Relaxed structures from a DFT study of interstitial O near the interface of HfO2/SiO2 on Si(001)

They can include metastable forms and reference structures, such as a clean host or a free molecule. Learned potentials proposed many of the starting structures, and made any amorphous part.

A periodic cell (H8Hf66O261Si244), relaxed in HSE06:
579
Lattice="10.8885 10.8885 0 -10.8885 10.8885 0 1.0762 -0.3654 37.9438" pbc="T T T"
O -2.578 8.127 0.204
O -8.045 13.629 0.153
O 2.845 13.628 0.154
O -2.579 19.015 0.205
Si -1.432 9.277 0.256
Si -6.864 14.748 0.284
Si 4.024 14.749 0.285
Si -1.433 20.163 0.258
Si 1.588 1.739 0.419
Si 1.999 7.064 0.37
Si -6.797 9.402 0.415
Si 4.095 9.402 0.42
Si 1.589 12.627 0.419
Si 1.996 17.951 0.369
Si -3.693 6.985 0.49
Si -3.694 17.872 0.492
Si -1.72 3.585 0.614
Si -3.39 12.697 0.573
Si 7.499 12.695 0.577
Si -1.721 14.476 0.611
Si 0.235 8.159 1.538
Si 0.234 19.046 1.54
Si -8.07 10.954 1.615
Si 2.819 10.954 1.618
Si 3.019 5.473 1.711
Si -5.266 8.207 1.731
Si 5.624 8.205 1.738
Si -2.414 10.918 1.704
Si 8.475 10.914 1.71
Si -5.226 13.681 1.654
Si 5.663 13.681 1.656
Si 3.018 16.362 1.711
Si 0.092 2.775 1.849
Si -2.588 5.399 1.795
Si 0.091 13.664 1.847
Si -2.588 16.287 1.796
Si -1.113 6.81 2.985
Si -9.374 9.548 2.987
Si 1.514 9.547 2.989
Si -3.869 9.59 3.027
Si 7.021 9.585 3.036
Si -6.63 12.282 2.968
Si 4.259 12.282 2.971
Si -1.114 17.697 2.987
Si -3.977 4.124 3.149
Si 1.549 4.174 3.056
Si -6.559 6.819 3.113
Si 4.33 6.815 3.117
Si -3.978 15.011 3.148
Si 1.546 15.063 3.056
Si -1.116 1.307 3.183
Si -1.118 12.196 3.18
Si -2.499 8.186 4.347
Si -2.553 2.724 4.422
Si 2.916 2.755 4.363
Si 0.202 5.505 4.425
Si -7.991 8.207 4.37
Si 2.898 8.205 4.372
Si -5.273 10.931 4.366
Si 5.617 10.93 4.371
Si -2.555 13.611 4.422
Si 2.912 13.645 4.363
Si 0.199 16.392 4.427
Si -2.497 19.067 4.357
Si -5.26 5.487 4.521
Si 5.629 5.482 4.525
Si -10.644 10.851 4.483
Si 0.24 10.851 4.481
Si -6.62 9.564 5.741
Si 4.268 9.56 5.743
Si 1.594 1.39 5.769
Si -1.17 4.111 5.753
Si 4.236 4.096 5.788
Si -3.848 6.866 5.777
Si 1.553 6.861 5.764
Si 7.042 6.851 5.788
Si -1.173 9.514 5.775
Si 9.721 9.514 5.778
Si -3.926 12.267 5.761
Si 1.585 12.279 5.767
Si 6.965 12.271 5.761
Si -1.174 14.997 5.755
Si 4.232 14.992 5.781
Si 1.551 17.752 5.762
Si 0.201 2.748 7.109
Si -2.509 5.485 7.128
Si 2.895 5.487 7.118
Si -5.248 8.214 7.116
Si 0.186 8.175 7.141
Si 5.643 8.207 7.117
Si -7.951 10.926 7.142
Si -2.549 10.901 7.091
Si 2.929 10.925 7.133
Si 8.347 10.905 7.091
Si -5.269 13.631 7.122
Si 0.191 13.635 7.113
Si 5.618 13.641 7.112
Si -2.514 16.352 7.147
Si 2.89 16.381 7.115
Si 0.19 19.064 7.147
Si -1.188 1.384 8.445
Si -3.912 4.132 8.446
Si -1.2 12.269 8.448
Si 1.545 4.132 8.472
Si -6.619 6.837 8.466
Si -1.16 6.826 8.517
Si 4.278 6.826 8.47
Si 1.545 9.549 8.468
Si -9.335 9.551 8.475
Si -3.883 9.566 8.482
Si 7.007 9.567 8.476
Si -6.592 12.284 8.509
Si 4.286 12.293 8.488
Si -3.908 14.985 8.477
Si 1.536 15.026 8.466
Si -1.163 17.713 8.515
Si -2.553 2.773 9.783
Si 2.936 2.802 9.822
Si -5.264 5.477 9.828
Si 5.631 5.459 9.84
Si -7.962 8.202 9.84
Si 2.925 8.2 9.823
Si 0.137 10.885 9.794
Si 5.666 10.941 9.826
Si 11.039 10.889 9.802
Si -2.564 13.611 9.836
Si 2.927 13.695 9.808
Si 0.199 5.462 9.867
Si -2.543 8.194 9.854
Si 8.346 8.197 9.851
Si -5.215 10.927 9.856
Si 0.187 16.351 9.868
Si 1.524 12.289 11.029
Si 1.542 1.395 11.052
Si -1.217 4.104 11.17
Si -3.92 6.834 11.195
Si 1.573 6.841 11.2
Si 6.975 6.829 11.191
Si -6.554 9.546 11.183
Si -1.207 9.556 11.236
Si 4.32 9.561 11.15
Si 9.675 9.569 11.232
Si 6.989 12.342 11.18
Si -1.226 14.99 11.174
Si 4.282 15.035 11.232
Si 1.549 17.741 11.202
Si 4.298 4.126 11.256
Si -3.885 12.264 11.273
Si 0.156 2.668 12.412
Si -7.946 10.984 12.382
Si 2.919 10.99 12.35
Si 0.15 13.556 12.409
Si -2.57 5.477 12.545
Si 0.191 8.189 12.547
Si 2.954 5.54 12.597
Si -5.223 8.191 12.616
Si 5.645 8.198 12.571
Si 8.292 10.976 12.559
Si -5.237 13.635 12.646
Si 5.647 13.664 12.604
Si -2.57 16.362 12.557
Si 2.935 16.434 12.582
Si 0.182 19.091 12.57
Si -2.578 10.864 12.677
Si 1.515 4.058 13.684
Si -9.238 9.615 13.732
Si 1.633 9.621 13.709
Si 1.509 14.949 13.677
Si 4.205 12.271 13.84
Si -1.179 6.83 13.901
Si 6.844 9.724 13.938
Si -6.639 12.213 13.908
Si -1.121 12.223 13.906
Si 9.765 12.217 13.898
Si -1.158 17.685 13.915
Si -6.649 6.927 14.033
Si 4.254 6.952 14.034
Si -3.892 15.024 14.009
Si 6.995 15.021 13.993
Si -3.898 9.49 14.132
Si 0.024 5.194 15.037
Si 2.589 13.436 15.032
Si 0.039 16.06 15.045
Si 2.588 2.523 15.05
O 7.9 9.192 15.09
Si 4.989 10.504 15.146
Si 0.543 11.088 15.144
Si 0.535 0.177 15.16
Si -2.178 2.975 15.155
Si -7.613 8.785 15.192
Si 3.251 8.81 15.178
Si -5.805 10.417 15.204
Si -2.179 13.865 15.171
Si -5.046 5.765 15.297
Si 5.869 5.797 15.3
Si -2.663 7.851 15.447
O 1.518 1.411 15.588
O -1.073 4.101 15.631
O 1.543 12.303 15.57
Si -2.506 18.623 15.59
O -3.846 6.775 15.741
O 7.072 6.801 15.744
O -1.068 14.982 15.652
H 0.802 5.818 16.128
H 0.82 16.682 16.137
O 3.036 3.337 16.383
O 3.067 14.193 16.386
H 5.38 10.913 16.524
O -2.72 13.091 16.504
O 8.173 13.09 16.488
O 0.314 10.272 16.551
H -5.53 10.844 16.605
O 0.327 21.119 16.563
O 5.153 5.416 16.712
O 2.487 8.682 16.654
O 5.14 16.265 16.712
O 2.514 19.549 16.669
O -1.993 8.092 16.936
O -1.874 18.817 17.066
Si 1.28 9.372 17.515
Si 1.324 20.259 17.534
Si 2.596 3.41 17.936
Si 2.632 14.216 17.941
O -4.389 14.45 17.913
O 6.497 14.416 17.917
O -0.861 5.921 17.986
Si -3.011 13.604 18.009
Si 7.886 13.593 17.996
O 1.081 4.015 18.069
Si 5.336 4.661 18.118
O 1.109 14.784 18.097
Si 5.336 15.515 18.119
O -0.69 16.754 18.088
Si -1.105 7.511 18.175
O 0.332 8.247 18.18
Si -0.965 18.325 18.298
O 0.429 19.138 18.282
O -1.641 3.47 18.472
O 2.724 12.731 18.546
O -1.636 14.341 18.495
O 3.841 4.231 18.601
Si -0.381 4.507 18.635
O -8.205 12.823 18.56
O 3.856 15.054 18.619
O 1.95 10.241 18.702
O -8.874 10.294 18.666
Si -0.321 15.302 18.696
O -3.419 12.389 18.965
O 7.51 12.366 18.954
O -4.94 5.56 19.293
O 5.953 5.578 19.303
Si 2.085 11.631 19.524
Si -8.795 11.675 19.508
O -1.862 7.76 19.617
O -1.772 18.576 19.702
O 0.585 1.275 19.882
O 0.595 12.174 19.904
O -4.203 10.076 19.977
O 6.709 10.059 19.984
O -0.174 4.741 20.208
Si -3.335 11.433 20.252
Si 7.568 11.425 20.252
O -0.121 15.509 20.271
O -1.737 11.152 20.433
O 9.16 11.141 20.463
Si -4.503 5.187 20.809
Si -4.497 16.078 20.815
O -7.928 11.503 20.853
O 2.949 11.466 20.871
Si -0.465 1.036 21.058
O -3.064 4.53 21.092
Si -0.477 11.917 21.061
O -3.052 15.432 21.095
Si -1.682 7.989 21.216
Hf -4.882 8.8 21.298
Hf 6.018 8.791 21.305
Si -1.658 18.858 21.29
O -5.601 15.049 21.443
O 5.276 15.059 21.446
O -4.506 6.661 21.503
O 6.383 6.654 21.524
O -0.519 8.942 21.611
O -3.789 12.091 21.646
O 7.092 12.093 21.634
O 3.266 5.77 21.676
O 3.243 16.656 21.682
O -0.539 19.857 21.688
Hf -1.169 4.469 21.824
O -0.835 2.418 21.898
O -6.726 8.233 21.877
O 4.171 8.236 21.894
O -0.856 13.283 21.924
Hf -1.173 15.331 21.86
O -3.026 8.558 22.037
O -1.567 6.575 22.061
O 7.863 8.533 22.065
O -1.535 17.45 22.137
O 2.856 3.162 22.172
Si 3.897 4.377 22.202
O 1.573 7.711 22.152
O 2.856 14.042 22.183
Si 3.886 15.267 22.205
O 1.566 18.614 22.163
O 0.21 0.299 22.334
O 0.175 11.162 22.339
Si 3.032 7.197 22.38
Si 3.024 18.09 22.378
O -5.456 10.259 22.582
O 5.441 10.253 22.582
Hf -7.744 11.942 22.768
Hf 3.141 11.931 22.783
Hf 0.711 9.236 23.13
O 0.395 4.813 23.152
O 0.391 15.688 23.172
Hf 0.725 20.145 23.16
Hf -3.303 6.64 23.324
O -8.264 9.977 23.284
O 2.607 9.962 23.289
Hf -3.309 17.516 23.352
Hf -4.3 11.74 23.531
Hf 6.593 11.741 23.524
O -5.992 12.826 23.575
O 4.902 12.825 23.572
O 1.605 1.836 23.738
O 1.592 12.712 23.732
O -4.411 5.017 23.833
O -4.417 15.892 23.842
Hf -0.436 1.559 23.949
O 3.848 4.605 23.857
O -2.027 4.873 23.945
O 3.845 15.496 23.86
O -4.999 7.614 24.047
Hf -0.443 12.43 23.962
O -2.476 12.873 24.023
O 8.419 12.881 24.004
O -2.032 15.746 23.978
O 3.357 7.216 24.052
O 5.887 7.607 24.067
Hf -6.431 9.204 24.136
Hf 4.456 9.198 24.131
O 3.359 18.112 24.05
Hf 1.851 3.844 24.184
Hf 1.85 14.721 24.193
Hf -0.459 6.039 24.734
O 0.581 7.832 24.663
O -0.242 10.609 24.74
O 10.654 10.629 24.738
Hf -0.458 16.932 24.737
O 0.585 18.728 24.677
O -2.155 7.445 24.784
O -2.158 18.332 24.801
O -4.659 10.16 24.901
O 6.227 10.164 24.9
Hf 5.045 5.918 25.006
Hf -3.387 14.495 25.036
Hf 7.508 14.503 25.019
Hf 5.049 16.815 24.995
O -7.166 11.226 25.087
O 3.718 11.229 25.07
O 0.12 3.075 25.264
O 0.125 13.949 25.273
O 1.379 5.492 25.463
O -4.316 12.569 25.537
O 6.586 12.574 25.527
O 1.381 16.38 25.466
Hf -6.353 13.081 25.713
Hf 4.547 13.083 25.708
O 2.718 3.021 25.904
O 2.723 13.898 25.905
O 5.593 14.903 25.937
Hf 2.161 7.324 26.017
O -7.174 8.782 26.034
O 3.714 8.782 26.03
O -5.303 14.9 25.952
Hf 2.165 18.211 26.022
O -4.188 6.279 26.336
O 6.703 6.272 26.342
O 3.756 6.033 26.519
O -2.276 9.772 26.526
O 8.62 9.775 26.526
O 3.762 16.919 26.515
O -1.099 6.004 26.609
O -1.092 16.892 26.617
Hf -2.583 7.587 26.784
Hf 8.307 7.586 26.796
Hf -0.356 10.43 26.796
Hf 10.536 10.44 26.796
Hf -4.055 10.652 26.762
Hf 6.838 10.652 26.758
O 1.466 0.782 26.867
O -2.897 3.763 26.915
O 1.288 9.126 26.877
Hf -7.862 10.477 26.923
Hf 3.027 10.478 26.913
O 1.461 11.664 26.864
O -2.901 14.647 26.929
O 1.288 20.018 26.882
O -0.952 1.466 27.052
O -0.957 12.345 27.054
Hf 0.942 2.72 27.167
Hf 0.941 13.601 27.172
O -6.196 11.803 27.363
O 4.699 11.796 27.35
O -4.382 8.834 27.57
O 6.512 8.835 27.569
Hf -4.373 4.926 27.901
Hf -4.374 15.814 27.913
O -0.906 7.942 28.02
O -0.909 18.827 28.032
O 1.945 6.907 28.073
O 1.952 17.797 28.075
O -0.498 3.923 28.208
O -3.625 12.033 28.193
O 7.265 12.037 28.187
O -0.498 14.804 28.212
O 2.244 3.793 28.329
O 2.244 14.68 28.329
Hf -2.012 13.389 28.391
Hf 8.877 13.395 28.386
Hf 3.384 5.475 28.504
O -2.858 6.182 28.549
O -5.979 14.585 28.492
O 4.912 14.58 28.475
Hf 3.386 16.361 28.5
O -2.857 17.067 28.558
Hf -0.926 5.866 28.749
Hf -0.925 16.749 28.754
O -5.666 6.406 28.854
O 5.22 6.411 28.855
O -8.111 9.723 28.885
O 2.78 9.723 28.876
O -0.262 10.332 28.876
O 10.626 10.335 28.873
Hf 0.839 8.517 28.98
Hf 0.837 19.405 28.982
Hf -5.293 12.777 29.211
Hf 5.597 12.776 29.206
O 0.923 1.875 29.367
Hf -5.119 8.344 29.397
Hf 5.769 8.349 29.396
O 0.924 12.76 29.365
O -3.588 14.356 29.421
O 7.301 14.362 29.414
O -5.482 10.497 29.66
O 5.405 10.499 29.657
O -7.158 12.406 29.91
O 3.731 12.406 29.902
O 0.179 6.946 30.115
O 0.185 17.827 30.117
Hf 2.355 2.979 30.211
Hf 2.356 13.867 30.211
O -1.617 12.763 30.279
O 9.269 12.766 30.274
O 2.891 5.116 30.385
O -3.508 8.226 30.381
O 7.379 8.23 30.381
O 2.898 16 30.383
Hf -7.277 10.378 30.534
Hf 3.607 10.378 30.529
Hf 0.006 11.378 30.589
Hf 10.893 11.38 30.588
O -1.343 4.653 30.763
O -1.344 15.54 30.766
O -6.469 8.494 30.906
O 4.416 8.497 30.904
O 0.914 9.365 30.886
O 0.902 20.252 30.888
O 5.855 13.388 31.248
O -5.032 13.384 31.254
Hf -2.959 14.134 31.409
Hf 7.93 14.136 31.403
O 1.942 0.853 31.611
O 1.945 11.745 31.609
O 1.066 3.692 31.674
O 1.066 14.581 31.672
Si -3.17 8.414 31.946
Si 7.717 8.415 31.947
Si -0.302 4.502 31.977
Si -0.302 15.389 31.979
O 3.513 3.396 32.067
O -3.815 4.927 32.093
Hf 0.278 7.87 32.142
O 3.512 14.282 32.068
O -3.815 15.815 32.095
Hf 0.276 18.756 32.143
O -1.711 7.85 32.197
O -1.713 18.737 32.197
O 2.404 7.221 32.263
O -3.416 9.956 32.334
O 7.472 9.957 32.335
O -1.005 10.987 32.284
O 9.882 10.993 32.283
O 2.404 18.108 32.263
Hf 2.521 5.195 32.466
Si -6.06 13.489 32.518
Si 4.831 13.49 32.516
Hf 2.521 16.083 32.464
O 0.359 5.82 32.619
O -3.066 12.6 32.64
O 7.819 12.602 32.637
O 0.359 16.706 32.622
O -7.677 9.846 32.706
O 3.212 9.848 32.705
O -4.374 7.594 32.762
O 6.513 7.595 32.761
Si -2.471 11.141 32.935
Si 8.415 11.144 32.935
O -6.643 12.013 32.886
O 4.25 12.013 32.884
O 4.735 5.961 32.954
Hf -6.827 7.962 32.965
Hf 4.062 7.963 32.965
Si -8.151 11.367 33
Si 2.741 11.369 32.999
O 4.736 16.849 32.954
O -1.11 3.6 33.092
Si -4.505 5.946 33.101
Si 6.383 5.947 33.102
O -1.109 14.487 33.093
O 0.296 8.72 33.933
O -5.462 14.199 33.856
O 5.428 14.199 33.855
O 0.294 19.608 33.934
O 1.915 0.785 34.318
O 1.918 11.677 34.316
O 2.442 5.222 34.426
O 2.443 16.109 34.424
O -3.698 5.845 34.514
O -3.701 16.736 34.515
O -2.622 10.963 34.558
O 8.266 10.967 34.558
Si -0.901 3.443 34.749
O 3.421 7.636 34.821
Si -0.902 14.331 34.751
O 3.42 18.522 34.821
O 0.621 2.887 35.096
O 0.621 13.775 35.098
O 3.482 2.527 35.34
O -1.259 4.913 35.303
O -1.627 7.463 35.25
O -2.094 13.398 35.269
O 3.484 13.417 35.34
O 8.794 13.401 35.27
O -1.262 15.8 35.303
O -1.628 18.351 35.252
Si 2.447 6.475 35.442
Si -0.136 8.144 35.365
Si -5.783 13.679 35.382
Si 5.107 13.681 35.382
Si 2.446 17.361 35.441
Si -0.137 19.031 35.366
Si 1.952 1.951 35.454
Si -2.405 6.064 35.483
O -4.689 12.462 35.521
O 6.2 12.464 35.523
Si 1.953 12.841 35.453
Si -2.407 16.952 35.484
Si -3.078 12.138 35.566
Si 7.812 12.14 35.568
O 0.941 7 35.732
O 0.94 17.885 35.73
O -0.092 9.225 36.606
O -5.461 14.683 36.626
O 5.427 14.685 36.626
O -0.092 20.111 36.608
O 1.863 1.257 36.913
O 2.867 5.912 36.907
O 1.865 12.145 36.912
O 2.865 16.798 36.907
O -3.034 6.009 36.977
O -3.035 16.897 36.979
H -5.08 9.611 37.146
O -2.749 11.688 37.071
O 8.142 11.689 37.072
H -0.167 3.641 37.226
H 5.815 9.611 37.153
H -0.166 14.535 37.225
O -6.809 7.909 37.891
O 4.084 7.909 37.894
